Relaxed structures: Fm-3m Rh2P(110) on P63mc AlN(11-20)

4 cells of Rh2P(110) on 3 of AlN(11-20), with [001] along [1-100]; the film is strained by −2.3% and −4.1% in the plane and +3.6% along its normal. The learned potential PET-MAD placed the film on the substrate, for up to three pairs of terminations. DFT then relaxed up to 6 Å on each side of the interface, with the rest of the substrate held and the rest of the film rigid, and the same atoms of each slab alone.

The strained slab of Fm-3m Rh2P(110) alone (24 P and 48 Rh atoms), relaxed in r2SCAN+rVV10:
72
Lattice="0 5.3721 0 -14.9154 0 0 0 0 23.04" pbc="T T F"
Rh -14.475 1.362 6.518
Rh -10.746 1.362 6.518
Rh -7.018 1.362 6.518
Rh -3.289 1.362 6.518
Rh -14.475 4.003 6.518
Rh -10.746 4.003 6.518
Rh -7.018 4.003 6.518
Rh -3.289 4.003 6.518
P -12.611 5.369 6.514
P -8.882 5.369 6.514
P -5.153 5.369 6.514
P -1.424 5.369 6.514
Rh -12.611 1.328 8.505
Rh -8.882 1.328 8.505
Rh -5.153 1.328 8.505
Rh -1.424 1.328 8.505
P -14.475 2.683 8.48
P -10.746 2.683 8.48
P -7.018 2.683 8.48
P -3.289 2.683 8.48
Rh -12.611 4.038 8.506
Rh -8.882 4.038 8.506
Rh -5.153 4.038 8.506
Rh -1.424 4.038 8.506
Rh -14.475 1.354 10.511
Rh -10.746 1.354 10.511
Rh -7.018 1.354 10.511
Rh -3.289 1.354 10.511
Rh -14.475 4.011 10.511
Rh -10.746 4.011 10.511
Rh -7.017 4.011 10.511
Rh -3.289 4.011 10.511
P -12.611 5.369 10.501
P -8.882 5.369 10.501
P -5.153 5.369 10.501
P -1.424 5.369 10.501
Rh -12.611 1.322 12.52
Rh -8.882 1.322 12.52
Rh -5.154 1.322 12.52
Rh -1.425 1.322 12.52
P -14.476 2.683 12.517
P -10.747 2.683 12.517
P -7.018 2.683 12.517
P -3.289 2.683 12.517
Rh -12.61 4.041 12.52
Rh -8.882 4.041 12.52
Rh -5.153 4.041 12.52
Rh -1.424 4.041 12.52
Rh -14.475 1.35 14.501
Rh -10.747 1.35 14.501
Rh -7.018 1.35 14.501
Rh -3.289 1.35 14.501
Rh -14.475 4.014 14.501
Rh -10.747 4.014 14.501
Rh -7.018 4.014 14.501
Rh -3.289 4.014 14.501
P -12.611 5.369 14.533
P -8.882 5.369 14.533
P -5.153 5.369 14.533
P -1.424 5.369 14.533
Rh -12.611 1.314 16.493
Rh -8.882 1.314 16.493
Rh -5.153 1.314 16.493
Rh -1.424 1.314 16.493
P -14.475 2.684 16.46
P -10.746 2.684 16.46
P -7.017 2.684 16.46
P -3.288 2.684 16.46
Rh -12.61 4.052 16.494
Rh -8.881 4.052 16.494
Rh -5.152 4.052 16.494
Rh -1.423 4.052 16.494
